Relaxed point defects in GeMoTc2 (Fm-3m)

Each is one defect in a periodic cell, named by the atoms that it adds and removes. Nearby atoms may have rearranged, and its site needn't be the most stable one. Unless it was free, the lattice is the bulk crystal's, which may come from another functional.

One interstitial H atom (Ge8HMo8Tc16), relaxed in r2SCAN with the lattice free:
33
Lattice="-6.1564 0 6.1364 0.008 6.1342 6.1443 -0.008 6.1342 -6.1443" pbc="T T T"
Tc -1.506 4.621 -1.554
Tc -1.518 7.677 -1.558
Ge -6.132 6.149 -0.018
Mo -3.056 6.139 -0.048
Ge -2.878 3.085 0.06
Mo -0.216 9.22 0.098
Tc -4.586 4.603 1.494
Tc -4.576 7.681 1.509
Tc -1.487 1.515 1.553
Tc -1.487 4.655 1.553
Tc -1.538 7.657 1.556
Tc -1.538 10.782 1.556
Ge -3.075 0.034 3.072
Ge -6.121 3.085 3.052
Mo -3.045 3.085 3.054
Mo -6.068 6.135 3.061
Ge -3.075 6.136 3.072
Mo -3.048 9.22 3.052
Tc -4.591 1.568 4.601
Tc -4.591 4.603 4.601
Tc -1.51 4.629 4.586
Tc -4.611 7.687 4.595
Tc -1.498 7.684 4.59
Tc -4.611 10.752 4.595
H -4.723 9.22 5.437
Ge -3.06 3.085 6.126
Ge -6.124 6.156 6.126
Mo -3.048 6.166 6.097
Mo -6.135 3.085 6.166
Tc -4.578 7.702 7.638
Tc -4.568 4.624 7.654
Ge -6.129 3.085 9.175
Mo -6.06 6.17 9.205
